Relaxed point defects in BaTi6O13 (P-1)

Each is one defect in a periodic cell, named by the atoms that it adds and removes. Nearby atoms may have rearranged, and its site needn't be the most stable one. Unless it was free, the lattice is the bulk crystal's, which may come from another functional.

Bi in place of one Ti atom (Ba6BiO78Ti35, atomic moments summing to 0.9 μB), loosely relaxed in r2SCAN:
120
Lattice="-4.865 1.95 9.3231 -6.4696 4.5914 -9.3515 -11.1079 -6.6415 -0.0006" pbc="T T T"
Ba -15.828 -1.654 -8.175
O -13.581 0.212 -8.034
Ti -8.542 2.62 -7.023
Ti -13.017 1.917 -6.831
O -7.796 4.263 -5.986
O -14.05 -1.535 -5.874
O -12.097 0.525 -5.877
O -7.298 1.462 -5.854
O -5.134 3.404 -5.816
O -16.945 -0.467 -5.668
O -9.959 2.376 -5.716
O -9.389 -0.391 -5.609
Ti -17.547 -2.145 -4.716
Bi -14.985 0.041 -4.708
Ti -10.588 0.765 -4.683
Ti -10.876 3.741 -4.67
Ti -14.513 -2.963 -4.64
Ti -7.566 -0.006 -4.637
O -15.755 -1.807 -3.727
O -4.018 2.103 -3.656
O -18.454 -0.806 -3.625
O -10.935 -0.771 -3.599
O -11.484 2.139 -3.634
O -16.459 1.14 -3.467
O -8.87 1.107 -3.531
O -14.16 3.002 -3.527
O -6.71 3.048 -3.509
O -9.416 4 -3.456
O -13.067 -2.6 -3.413
O -6.205 0.264 -3.387
O -13.488 0.261 -3.236
Ti -11.986 -3.96 -2.613
Ti -8.36 2.65 -2.608
Ti -12.866 1.885 -2.283
Ti -5.453 1.928 -2.325
Ti -20.169 -1.095 -2.222
Ti -5.212 -1.024 -2.218
Ti -12.628 -1.069 -2.125
O -19.539 0.484 -1.411
O -4.586 0.547 -1.39
O -10.773 -4.819 -1.309
O -11.434 -2.298 -1.292
O -11.998 0.525 -1.292
O -14.601 1.789 -1.295
O -7.141 1.805 -1.316
O -7.848 4.336 -1.331
O -15.985 -3.347 -1.213
O -8.522 -3.309 -1.22
Ba -16.73 -0.535 -1.222
Ba -9.225 -0.493 -1.216
O -12.367 3.31 -1.191
O -13.223 -4.147 -1.099
O -6.582 -1.384 -1.088
O -17.076 2.433 -1.095
O -9.604 2.477 -1.105
O -10.425 5.214 -1.054
O -14.037 -1.409 -1.018
Ti -14.496 -3.11 -0.202
Ti -7.04 -3.06 -0.212
Ti -10.873 3.519 -0.198
Ti -11.563 -3.628 0.184
Ti -15.416 2.929 0.171
Ti -7.951 3.031 0.17
O -12.011 -5.324 1.03
O -15.866 1.287 1.041
O -8.381 1.321 1.008
O -12.83 -2.592 1.093
O -5.336 -2.493 1.06
O -9.215 4.049 1.079
O -10.063 -3.387 1.183
O -7.817 -1.836 1.203
Ba -13.189 0.408 1.219
Ba -5.718 0.465 1.179
O -13.927 3.198 1.168
O -6.446 3.237 1.169
O -14.595 -4.448 1.287
O -15.3 -1.923 1.28
O -17.831 -0.666 1.303
O -10.395 -0.584 1.327
O -10.969 2.195 1.299
O -11.685 4.705 1.284
O -2.921 -0.592 1.363
Ti -17.277 0.908 2.168
Ti -9.738 0.971 2.161
Ti -2.285 0.981 2.17
Ti -17.002 -2.042 2.296
Ti -9.539 -1.972 2.251
Ti -14.103 -2.76 2.573
Ti -10.523 3.818 2.584
O -16.242 -0.374 3.333
O -8.772 -0.284 3.331
O -13.068 -4.121 3.429
O -8.232 -2.872 3.395
O -9.404 2.495 3.415
O -15.762 -3.189 3.466
O -13.597 -1.218 3.494
O -6.083 -1.149 3.494
O -18.41 -2.303 3.623
O -10.945 -2.239 3.611
O -11.513 0.651 3.577
O -4.007 0.686 3.603
O -6.723 1.569 3.712
Ti -11.867 -0.894 4.628
Ti -14.909 -0.128 4.621
Ti -7.425 -0.125 4.624
Ti -7.936 2.711 4.611
Ti -11.659 -3.861 4.668
Ti -4.922 1.992 4.669
O -13.097 0.288 5.56
O -5.614 0.318 5.586
O -12.56 -2.497 5.651
O -8.323 1.196 5.705
O -17.344 -3.556 5.795
O -15.199 -1.589 5.82
O -10.434 -0.622 5.867
O -14.689 -4.402 5.956
Ti -9.344 -1.914 6.764
Ti -13.955 -2.732 6.999
O -8.873 -0.297 7.98
Ba -6.644 1.473 8.104

As in place of one O atom (AsBa6O77Ti36, charge -1), loosely relaxed in r2SCAN:
120
Lattice="-4.865 1.95 9.3231 -6.4696 4.5914 -9.3515 -11.1079 -6.6415 -0.0006" pbc="T T T"
Ba -15.836 -1.601 -8.153
O -13.605 0.173 -8.044
Ti -8.514 2.611 -7.062
Ti -13.078 1.876 -6.761
O -7.748 4.272 -6.013
O -12.009 0.518 -5.929
O -14.727 1.439 -5.863
O -7.276 1.478 -5.849
O -5.096 3.438 -5.839
O -14.101 -1.327 -5.745
O -9.922 2.394 -5.73
O -16.82 -0.434 -5.634
O -9.359 -0.399 -5.586
Ti -14.51 -2.867 -4.668
Ti -17.512 -2.109 -4.732
Ti -15.003 -0.013 -4.661
Ti -7.539 0.023 -4.656
Ti -10.572 0.795 -4.684
Ti -10.843 3.747 -4.7
O -15.701 -1.684 -3.758
O -11.526 2.171 -3.74
O -4.022 2.162 -3.655
O -18.415 -0.797 -3.65
O -10.977 -0.766 -3.639
O -16.339 1.063 -3.555
O -13.051 -2.608 -3.465
O -8.861 1.113 -3.534
O -6.66 3.081 -3.518
O -9.404 4.002 -3.47
O -13.673 0.255 -3.367
O -6.213 0.255 -3.362
Ti -11.977 -3.918 -2.598
Ti -8.317 2.66 -2.618
Ti -12.979 2.095 -2.377
Ti -5.429 1.941 -2.326
Ti -20.204 -1.13 -2.179
Ti -12.697 -1.008 -2.232
Ti -5.18 -1.027 -2.193
O -19.555 0.466 -1.386
O -4.567 0.558 -1.383
O -14.669 1.823 -1.358
O -12.473 3.556 -1.355
O -10.77 -4.828 -1.309
O -11.472 -2.331 -1.344
Ba -9.006 -0.632 -1.257
O -7.125 1.806 -1.321
O -7.811 4.357 -1.338
O -15.998 -3.341 -1.201
O -8.496 -3.335 -1.195
Ba -16.746 -0.537 -1.247
O -13.239 -4.143 -1.098
O -14.084 -1.418 -1.065
O -17.103 2.416 -1.141
O -9.528 2.539 -1.131
O -10.435 5.146 -1.061
O -6.512 -1.41 -1.015
As -11.663 0.737 -0.976
Ti -14.489 -3.067 -0.216
Ti -7.008 -3.129 -0.169
Ti -11.004 3.344 -0.248
Ti -15.415 2.973 0.123
Ti -11.567 -3.576 0.157
Ti -7.974 3.03 0.162
O -12.013 -5.312 1.015
O -15.915 1.28 0.985
O -8.392 1.319 1.012
O -12.845 -2.578 1.086
O -5.361 -2.563 1.084
O -9.236 4.036 1.064
O -10.077 -3.39 1.188
Ba -5.705 0.461 1.191
O -13.936 3.167 1.157
O -6.452 3.241 1.163
O -11.702 4.652 1.24
O -14.59 -4.445 1.311
O -15.303 -1.918 1.292
O -7.818 -1.889 1.288
O -17.879 -0.66 1.347
O -10.354 -0.643 1.384
O -2.91 -0.6 1.351
Ba -13.449 0.336 1.427
O -10.969 2.189 1.378
Ti -17.256 0.915 2.167
Ti -9.747 0.939 2.174
Ti -2.264 0.979 2.159
Ti -17.017 -2.048 2.288
Ti -9.525 -2.02 2.307
Ti -10.479 3.825 2.549
Ti -14.123 -2.824 2.59
O -16.23 -0.358 3.316
O -8.762 -0.325 3.343
O -13.015 -4.133 3.418
O -9.397 2.502 3.427
O -15.777 -3.19 3.473
O -13.612 -1.283 3.549
O -6.11 -1.158 3.472
O -18.421 -2.251 3.612
O -10.933 -2.227 3.641
O -11.518 0.636 3.598
O -4.015 0.7 3.58
O -6.741 1.611 3.699
Ti -11.563 -3.862 4.642
Ti -14.922 -0.127 4.649
Ti -7.414 -0.053 4.596
Ti -7.94 2.777 4.628
Ti -11.907 -0.903 4.668
Ti -4.93 1.994 4.695
O -13.113 0.28 5.583
O -5.61 0.336 5.555
O -12.513 -2.529 5.688
O -7.795 -1.51 5.746
O -8.328 1.242 5.703
O -17.342 -3.536 5.79
O -15.18 -1.589 5.828
O -10.472 -0.604 5.895
O -14.686 -4.402 5.959
Ti -9.396 -1.965 6.695
Ti -13.939 -2.762 7.008
O -8.858 -0.285 7.998
Ba -6.611 1.554 8.116

As in place of one O atom (AsBa6O77Ti36, charge +1), loosely relaxed in r2SCAN:
120
Lattice="-4.865 1.95 9.3231 -6.4696 4.5914 -9.3515 -11.1079 -6.6415 -0.0006" pbc="T T T"
Ba -15.826 -1.585 -8.145
O -13.605 0.18 -8.05
Ti -8.533 2.629 -7.049
Ti -13.065 1.881 -6.766
O -7.754 4.28 -6
O -12.01 0.513 -5.941
O -14.728 1.44 -5.87
O -14.126 -1.329 -5.76
O -7.284 1.488 -5.841
O -5.108 3.438 -5.821
O -9.93 2.4 -5.738
O -16.83 -0.432 -5.632
O -9.355 -0.394 -5.596
Ti -15.104 -0.04 -4.757
Ti -14.538 -2.866 -4.669
Ti -17.53 -2.131 -4.713
Ti -10.561 0.781 -4.721
Ti -10.876 3.734 -4.677
Ti -7.542 0.025 -4.628
O -15.722 -1.69 -3.758
O -11.562 2.138 -3.756
O -10.98 -0.759 -3.657
O -18.45 -0.791 -3.633
O -16.344 1.063 -3.565
O -4.019 2.171 -3.646
O -8.862 1.12 -3.535
O -6.68 3.086 -3.497
O -9.416 3.988 -3.471
O -13.057 -2.593 -3.446
O -13.671 0.218 -3.416
O -6.214 0.268 -3.349
Ti -11.98 -3.951 -2.606
Ti -13.145 1.859 -2.628
Ti -8.344 2.66 -2.601
Ti -20.134 -1.097 -2.256
Ti -12.686 -1.076 -2.261
Ti -5.425 1.954 -2.305
Ti -5.17 -1.018 -2.199
O -19.572 0.467 -1.385
O -4.548 0.568 -1.384
O -14.683 1.806 -1.401
O -10.774 -4.761 -1.301
O -11.467 -2.176 -1.3
Ba -8.955 -0.606 -1.254
O -7.112 1.818 -1.3
O -7.855 4.369 -1.346
O -15.996 -3.33 -1.187
O -8.493 -3.319 -1.194
Ba -16.747 -0.538 -1.242
O -10.516 5.161 -1.155
O -13.213 -4.105 -1.095
O -14.092 -1.409 -1.084
O -17.111 2.424 -1.148
O -9.52 2.507 -1.082
O -12.13 2.63 -1.146
O -6.485 -1.408 -1.014
As -11.675 0.814 -0.931
Ti -7.018 -3.11 -0.152
Ti -14.489 -3.03 -0.209
Ti -10.787 3.606 -0.173
Ti -15.406 2.979 0.108
Ti -11.571 -3.544 0.188
Ti -7.927 2.984 0.184
O -12.008 -5.283 1.017
O -15.915 1.287 0.964
O -8.361 1.328 1.048
O -9.225 4.063 1.045
O -12.847 -2.551 1.095
O -5.354 -2.563 1.084
O -13.929 3.208 1.127
O -10.072 -3.378 1.195
Ba -5.673 0.452 1.204
O -6.431 3.248 1.181
O -11.688 4.694 1.245
O -14.576 -4.431 1.328
O -15.299 -1.906 1.297
O -7.811 -1.879 1.286
O -17.877 -0.657 1.351
O -10.341 -0.63 1.364
O -2.902 -0.577 1.357
Ba -13.469 0.348 1.429
O -10.926 2.217 1.387
Ti -17.25 0.922 2.151
Ti -9.766 0.951 2.17
Ti -2.251 1 2.173
Ti -17.021 -2.028 2.31
Ti -9.518 -2.001 2.308
Ti -14.14 -2.822 2.596
Ti -10.505 3.796 2.603
O -16.225 -0.349 3.313
O -13.019 -4.124 3.434
O -8.774 -0.329 3.358
O -9.392 2.513 3.441
O -15.779 -3.185 3.491
O -6.12 -1.154 3.484
O -18.421 -2.243 3.629
O -10.94 -2.227 3.639
O -13.605 -1.277 3.558
O -11.513 0.649 3.592
O -4.023 0.695 3.603
O -6.735 1.609 3.719
Ti -11.908 -0.881 4.631
Ti -7.424 -0.03 4.58
Ti -7.942 2.789 4.642
Ti -11.596 -3.831 4.663
Ti -14.92 -0.127 4.654
Ti -4.92 1.977 4.691
O -13.107 0.295 5.577
O -5.613 0.321 5.595
O -12.505 -2.519 5.704
O -8.328 1.251 5.708
O -17.348 -3.531 5.812
O -15.186 -1.574 5.844
O -7.786 -1.509 5.768
O -10.469 -0.58 5.879
O -14.685 -4.38 5.956
Ti -9.478 -1.958 6.701
Ti -13.941 -2.732 7.013
O -8.829 -0.287 7.988
Ba -6.667 1.585 8.129

As in place of one O atom (AsBa6O77Ti36, charge +3), loosely relaxed in r2SCAN:
120
Lattice="-4.865 1.95 9.3231 -6.4696 4.5914 -9.3515 -11.1079 -6.6415 -0.0006" pbc="T T T"
Ba -15.805 -1.62 -8.149
O -13.569 0.165 -8.059
Ti -8.489 2.592 -7.079
Ti -13.065 1.885 -6.782
O -12.009 0.521 -5.931
O -7.278 1.484 -5.852
O -7.832 4.267 -5.944
O -14.178 -1.335 -5.846
O -5.169 3.461 -5.787
O -9.934 2.442 -5.735
O -16.844 -0.5 -5.567
O -9.331 -0.395 -5.635
Ti -10.477 0.867 -4.863
Ti -14.584 -2.889 -4.832
Ti -15.115 0.008 -4.822
Ti -17.646 -2.119 -4.719
Ti -7.514 0.035 -4.596
Ti -10.905 3.764 -4.616
O -11.483 2.085 -3.669
O -4.051 2.163 -3.668
O -13.079 -2.717 -3.63
O -15.396 -1.616 -3.589
O -18.454 -0.777 -3.607
O -10.901 -0.647 -3.631
O -16.367 1.091 -3.594
O -13.764 0.366 -3.52
O -8.807 1.156 -3.546
O -6.669 3.113 -3.471
O -9.426 4.015 -3.44
O -6.198 0.249 -3.302
Ti -12 -3.895 -2.61
Ti -13.067 1.958 -2.569
Ti -8.34 2.695 -2.594
Ti -13.584 -1.264 -2.514
Ti -5.414 1.932 -2.309
Ti -20.235 -1.074 -2.193
Ti -5.07 -1.036 -2.193
As -11.352 -0.277 -1.905
O -11.868 -1.953 -1.558
O -19.61 0.514 -1.368
O -4.517 0.563 -1.372
O -14.606 1.718 -1.388
O -10.791 -4.631 -1.261
O -7.097 1.863 -1.281
O -7.893 4.375 -1.309
O -15.985 -3.343 -1.183
O -8.463 -3.252 -1.206
Ba -16.896 -0.485 -1.193
O -12.293 2.941 -1.18
O -13.23 -4 -1.076
O -17.053 2.373 -1.138
O -9.551 2.442 -1.07
O -10.498 5.159 -1.073
O -6.344 -1.492 -0.993
Ba -8.558 -0.354 -0.987
O -14.352 -1.288 -0.905
Ti -6.977 -3.155 -0.162
Ti -10.868 3.446 -0.209
Ti -14.581 -3.068 -0.097
Ti -15.38 2.934 0.131
Ti -7.924 3.067 0.207
Ti -11.682 -3.77 0.304
O -15.842 1.249 0.999
O -12.043 -5.354 1.106
O -5.314 -2.601 1.1
O -12.863 -2.549 1.119
O -8.327 1.371 1.097
O -9.216 4.063 1.105
O -10.109 -3.372 1.156
Ba -13.203 0.398 1.229
Ba -5.651 0.465 1.238
O -13.904 3.164 1.159
O -6.402 3.26 1.182
O -14.611 -4.444 1.346
O -7.784 -1.875 1.259
O -10.332 -0.588 1.301
O -10.949 2.184 1.33
O -11.694 4.694 1.27
O -15.288 -1.916 1.383
O -17.849 -0.662 1.377
O -2.922 -0.59 1.38
Ti -9.555 -2.012 2.246
Ti -17.201 0.919 2.162
Ti -9.73 0.959 2.189
Ti -16.998 -2.033 2.33
Ti -2.409 0.958 2.28
Ti -10.494 3.806 2.58
Ti -14.074 -2.759 2.652
O -8.766 -0.335 3.343
O -8.287 -3.124 3.417
O -16.234 -0.337 3.378
O -13.022 -4.127 3.452
O -15.742 -3.168 3.537
O -13.589 -1.189 3.544
O -6.104 -1.172 3.522
O -9.418 2.504 3.454
O -18.45 -2.294 3.597
O -10.957 -2.226 3.605
O -11.468 0.663 3.589
O -4.011 0.702 3.624
O -6.73 1.597 3.749
Ti -11.832 -0.842 4.646
Ti -14.855 -0.125 4.622
Ti -7.421 -0.031 4.563
Ti -11.606 -3.811 4.703
Ti -4.94 2.041 4.722
Ti -7.974 2.789 4.678
O -13.061 0.321 5.573
O -5.609 0.323 5.623
O -12.527 -2.493 5.694
O -8.322 1.228 5.724
O -17.357 -3.513 5.837
O -7.711 -1.523 5.797
O -15.197 -1.507 5.867
O -10.401 -0.616 5.879
O -14.731 -4.353 6.004
Ti -9.412 -1.993 6.723
Ti -13.93 -2.658 7.039
O -8.765 -0.35 7.992
Ba -6.624 1.48 8.14

As in place of one O atom (AsBa6O77Ti36, atomic moments summing to 0.6 μB), loosely relaxed in r2SCAN:
120
Lattice="-4.865 1.95 9.3231 -6.4696 4.5914 -9.3515 -11.1079 -6.6415 -0.0006" pbc="T T T"
Ba -15.835 -1.598 -8.153
O -13.589 0.169 -8.038
Ti -8.517 2.619 -7.051
Ti -13.077 1.867 -6.753
O -7.753 4.277 -6.01
O -12.009 0.515 -5.917
O -14.731 1.439 -5.867
O -14.106 -1.328 -5.754
O -7.28 1.48 -5.841
O -5.099 3.438 -5.838
O -9.932 2.392 -5.718
O -16.829 -0.436 -5.634
O -9.364 -0.401 -5.587
Ti -14.53 -2.864 -4.701
Ti -17.52 -2.106 -4.725
Ti -15.015 -0.013 -4.667
Ti -10.563 0.787 -4.687
Ti -10.845 3.759 -4.707
Ti -7.532 0.023 -4.645
O -15.703 -1.69 -3.762
O -11.519 2.147 -3.678
O -4.025 2.163 -3.656
O -18.422 -0.798 -3.649
O -10.977 -0.756 -3.616
O -16.342 1.059 -3.553
O -13.043 -2.613 -3.482
O -8.855 1.106 -3.533
O -6.668 3.078 -3.513
O -9.413 3.999 -3.47
O -13.681 0.246 -3.385
O -6.209 0.254 -3.356
Ti -11.958 -3.929 -2.598
Ti -8.323 2.659 -2.619
Ti -13.006 2.203 -2.421
Ti -12.748 -1.058 -2.301
Ti -5.43 1.944 -2.32
Ti -20.211 -1.137 -2.179
Ti -5.168 -1.029 -2.192
O -11.481 -2.326 -1.354
O -19.551 0.457 -1.391
O -4.569 0.562 -1.379
O -14.617 1.819 -1.362
O -10.769 -4.822 -1.311
Ba -8.975 -0.678 -1.259
O -7.132 1.803 -1.318
O -12.474 3.582 -1.347
O -7.838 4.334 -1.341
O -8.476 -3.353 -1.187
O -15.983 -3.327 -1.207
Ba -16.756 -0.551 -1.245
O -13.238 -4.134 -1.103
O -14.049 -1.381 -1.064
O -17.077 2.393 -1.128
O -9.578 2.509 -1.143
O -10.442 5.158 -1.052
O -6.494 -1.424 -1.011
As -11.648 0.761 -1.012
Ti -14.484 -3.081 -0.203
Ti -6.995 -3.137 -0.155
Ti -10.993 3.378 -0.227
Ti -15.401 2.972 0.136
Ti -11.567 -3.561 0.154
Ti -7.98 3.003 0.166
O -12.016 -5.302 1.013
O -15.885 1.273 0.993
O -8.402 1.309 1.01
O -9.258 4.019 1.049
O -12.846 -2.566 1.082
O -5.346 -2.57 1.094
O -10.074 -3.385 1.18
Ba -5.703 0.448 1.196
O -13.92 3.171 1.163
O -6.462 3.242 1.156
O -14.59 -4.431 1.302
O -15.302 -1.91 1.285
O -7.809 -1.897 1.284
O -17.868 -0.657 1.349
O -11.705 4.663 1.25
O -10.369 -0.645 1.385
O -2.912 -0.593 1.36
Ba -13.392 0.352 1.426
O -10.986 2.191 1.379
Ti -17.235 0.912 2.169
Ti -9.76 0.935 2.176
Ti -2.256 0.986 2.162
Ti -17.02 -2.051 2.285
Ti -9.527 -2.024 2.307
Ti -14.127 -2.811 2.591
Ti -10.487 3.82 2.558
O -16.233 -0.361 3.329
O -8.763 -0.327 3.33
O -13.023 -4.124 3.417
O -9.401 2.501 3.426
O -15.777 -3.191 3.469
O -13.612 -1.265 3.544
O -6.105 -1.173 3.495
O -18.426 -2.256 3.606
O -10.935 -2.228 3.64
O -11.512 0.638 3.597
O -4.014 0.695 3.587
O -6.747 1.606 3.697
Ti -11.568 -3.864 4.64
Ti -7.418 -0.03 4.577
Ti -7.951 2.787 4.633
Ti -11.907 -0.9 4.663
Ti -14.921 -0.128 4.653
Ti -4.936 1.998 4.702
O -13.11 0.282 5.583
O -5.616 0.332 5.557
O -12.512 -2.525 5.686
O -7.807 -1.511 5.738
O -8.334 1.241 5.698
O -17.344 -3.535 5.784
O -15.17 -1.588 5.828
O -10.468 -0.612 5.898
O -14.691 -4.4 5.96
Ti -9.421 -1.974 6.707
Ti -13.924 -2.768 7.004
O -8.853 -0.296 7.998
Ba -6.621 1.577 8.122

As in place of one O atom (AsBa6O77Ti36, charge +2, atomic moments summing to 0.6 μB), loosely relaxed in r2SCAN:
120
Lattice="-4.865 1.95 9.3231 -6.4696 4.5914 -9.3515 -11.1079 -6.6415 -0.0006" pbc="T T T"
Ba -15.822 -1.571 -8.144
O -13.592 0.179 -8.041
Ti -8.542 2.633 -7.039
Ti -13.065 1.873 -6.758
O -7.754 4.284 -6.003
O -12.01 0.513 -5.924
O -14.73 1.439 -5.869
O -14.128 -1.327 -5.762
O -7.289 1.491 -5.836
O -5.11 3.436 -5.828
O -9.937 2.398 -5.728
O -16.834 -0.429 -5.632
O -9.363 -0.394 -5.589
Ti -15.112 -0.04 -4.759
Ti -14.557 -2.87 -4.705
Ti -17.533 -2.126 -4.71
Ti -10.558 0.784 -4.708
Ti -10.88 3.746 -4.681
Ti -7.541 0.026 -4.618
O -15.719 -1.693 -3.762
O -11.556 2.129 -3.708
O -4.023 2.17 -3.65
O -18.454 -0.79 -3.635
O -10.976 -0.74 -3.613
O -16.345 1.066 -3.563
O -13.056 -2.614 -3.465
O -8.861 1.119 -3.527
O -6.679 3.086 -3.498
O -9.415 3.99 -3.478
O -13.671 0.222 -3.413
O -6.215 0.27 -3.34
Ti -13.178 1.885 -2.664
Ti -11.962 -3.969 -2.602
Ti -8.344 2.669 -2.608
Ti -20.122 -1.094 -2.27
Ti -12.738 -1.148 -2.294
Ti -5.42 1.958 -2.306
Ti -5.159 -1.014 -2.196
O -19.571 0.463 -1.387
O -4.547 0.574 -1.381
O -14.658 1.79 -1.404
O -10.772 -4.758 -1.298
O -11.476 -2.172 -1.31
O -7.111 1.827 -1.297
O -7.867 4.363 -1.349
O -15.975 -3.315 -1.195
O -8.482 -3.325 -1.186
Ba -8.921 -0.634 -1.247
Ba -16.745 -0.54 -1.236
O -10.525 5.16 -1.171
O -13.211 -4.093 -1.097
O -14.06 -1.367 -1.066
O -17.1 2.406 -1.135
O -9.542 2.502 -1.095
O -12.157 2.594 -1.112
O -6.475 -1.417 -1.01
As -11.581 0.865 -0.958
Ti -14.49 -3.056 -0.184
Ti -10.776 3.644 -0.164
Ti -7.008 -3.117 -0.14
Ti -15.399 2.974 0.119
Ti -11.57 -3.535 0.193
Ti -7.92 2.966 0.18
O -12.012 -5.272 1.019
O -15.886 1.281 0.978
O -8.363 1.321 1.04
O -9.24 4.056 1.029
O -5.344 -2.57 1.091
O -12.845 -2.538 1.097
O -13.923 3.209 1.135
O -10.069 -3.371 1.193
Ba -5.671 0.439 1.206
O -6.434 3.253 1.175
O -11.694 4.69 1.24
O -14.578 -4.416 1.316
O -15.295 -1.896 1.298
O -7.806 -1.883 1.288
O -17.867 -0.651 1.356
O -10.352 -0.629 1.366
O -2.905 -0.571 1.366
Ba -13.406 0.375 1.435
O -10.936 2.208 1.395
Ti -17.232 0.923 2.159
Ti -9.763 0.95 2.172
Ti -2.245 1.005 2.179
Ti -17.02 -2.026 2.308
Ti -9.517 -1.998 2.309
Ti -14.138 -2.799 2.606
Ti -10.515 3.784 2.608
O -16.23 -0.348 3.333
O -13.023 -4.113 3.433
O -8.772 -0.331 3.353
O -9.393 2.512 3.438
O -15.775 -3.181 3.49
O -6.115 -1.165 3.501
O -18.424 -2.25 3.622
O -10.944 -2.223 3.64
O -13.611 -1.251 3.56
O -11.513 0.654 3.597
O -4.021 0.692 3.606
O -6.737 1.606 3.717
Ti -11.907 -0.875 4.635
Ti -7.422 -0.018 4.572
Ti -7.945 2.793 4.644
Ti -11.595 -3.825 4.658
Ti -14.927 -0.115 4.667
Ti -4.92 1.986 4.695
O -13.106 0.301 5.586
O -5.615 0.323 5.595
O -12.504 -2.513 5.704
O -8.331 1.25 5.706
O -17.347 -3.536 5.81
O -15.179 -1.571 5.847
O -7.8 -1.508 5.759
O -10.469 -0.581 5.885
O -14.684 -4.376 5.954
Ti -9.495 -1.959 6.713
Ti -13.93 -2.731 7.014
O -8.829 -0.3 7.986
Ba -6.676 1.59 8.134

Sc in place of one Ti atom (Ba6O78ScTi35, charge -1), loosely relaxed in r2SCAN:
120
Lattice="-4.865 1.95 9.3231 -6.4696 4.5914 -9.3515 -11.1079 -6.6415 -0.0006" pbc="T T T"
Ba -15.822 -1.611 -8.15
O -13.581 0.19 -8.044
Ti -8.527 2.618 -7.03
Ti -13.085 1.856 -6.758
O -7.763 4.293 -5.982
O -12.013 0.509 -5.926
O -14.736 1.439 -5.868
O -7.287 1.472 -5.835
O -5.109 3.419 -5.819
O -14.111 -1.342 -5.748
O -9.947 2.383 -5.727
O -16.823 -0.432 -5.636
O -9.356 -0.398 -5.613
Ti -14.51 -2.877 -4.663
Ti -17.514 -2.119 -4.719
Ti -15.016 -0.026 -4.673
Ti -10.555 0.777 -4.697
Ti -10.868 3.737 -4.676
Ti -7.541 0.008 -4.644
O -15.705 -1.691 -3.757
O -11.522 2.111 -3.672
O -4.027 2.15 -3.652
O -18.393 -0.777 -3.641
O -10.963 -0.752 -3.627
O -16.322 1.089 -3.558
O -8.858 1.09 -3.524
O -6.681 3.073 -3.497
O -9.415 3.898 -3.496
O -13.062 -2.608 -3.44
O -13.682 0.223 -3.387
O -6.189 0.253 -3.375
Ti -11.951 -3.941 -2.61
Ti -8.329 2.627 -2.585
Sc -20.129 -1.073 -2.309
Ti -12.911 1.908 -2.334
Ti -5.442 1.926 -2.319
Ti -12.7 -1.059 -2.207
Ti -5.208 -1.031 -2.187
O -12.065 0.512 -1.39
O -4.568 0.546 -1.378
O -10.768 -4.769 -1.298
O -11.492 -2.261 -1.315
O -19.523 0.617 -1.345
O -7.126 1.749 -1.309
O -14.632 1.772 -1.331
O -7.775 4.261 -1.278
O -15.99 -3.348 -1.2
O -8.521 -3.206 -1.203
Ba -16.731 -0.53 -1.244
Ba -9.255 -0.495 -1.214
O -12.383 3.255 -1.209
O -13.229 -4.137 -1.099
O -14.07 -1.404 -1.051
O -17.085 2.448 -1.126
O -9.592 2.475 -1.095
O -6.564 -1.362 -1.027
O -10.518 5.219 -0.984
Ti -14.493 -3.102 -0.201
Ti -7.029 -3.071 -0.19
Ti -10.861 3.596 -0.244
Ti -11.565 -3.603 0.177
Ti -15.428 2.971 0.152
Ti -7.939 3.037 0.161
O -12.014 -5.302 1.03
O -15.867 1.267 0.999
O -8.376 1.285 1.018
O -12.845 -2.567 1.079
O -5.359 -2.539 1.088
O -9.212 4.037 1.097
O -10.077 -3.367 1.188
Ba -13.175 0.41 1.193
Ba -5.727 0.434 1.196
O -13.94 3.197 1.168
O -6.442 3.214 1.199
O -14.591 -4.439 1.303
O -15.304 -1.912 1.282
O -7.819 -1.876 1.299
O -17.864 -0.659 1.337
O -10.954 2.168 1.335
O -11.695 4.677 1.306
O -10.384 -0.623 1.359
O -2.907 -0.586 1.369
Ti -17.236 0.918 2.151
Ti -9.74 0.973 2.155
Ti -2.276 0.99 2.181
Ti -17.014 -2.048 2.295
Ti -9.522 -1.99 2.307
Ti -14.108 -2.761 2.582
Ti -10.495 3.808 2.577
O -16.254 -0.364 3.332
O -13.017 -4.102 3.417
O -8.765 -0.346 3.365
O -9.394 2.487 3.431
O -15.764 -3.175 3.464
O -13.597 -1.218 3.502
O -6.112 -1.185 3.513
O -18.421 -2.26 3.622
O -10.933 -2.222 3.629
O -11.509 0.645 3.599
O -4.005 0.687 3.605
O -6.742 1.582 3.724
Ti -11.549 -3.836 4.618
Ti -14.915 -0.117 4.613
Ti -7.422 -0.083 4.621
Ti -7.94 2.759 4.641
Ti -11.896 -0.882 4.678
Ti -4.916 2.012 4.689
O -13.098 0.289 5.584
O -5.587 0.336 5.593
O -12.501 -2.499 5.673
O -8.323 1.226 5.719
O -17.356 -3.534 5.797
O -15.2 -1.534 5.823
O -7.694 -1.54 5.836
O -14.715 -4.258 5.914
O -10.432 -0.617 5.89
Ti -9.346 -1.964 6.719
Ti -13.89 -2.698 7.039
O -8.856 -0.291 8.011
Ba -6.647 1.497 8.113
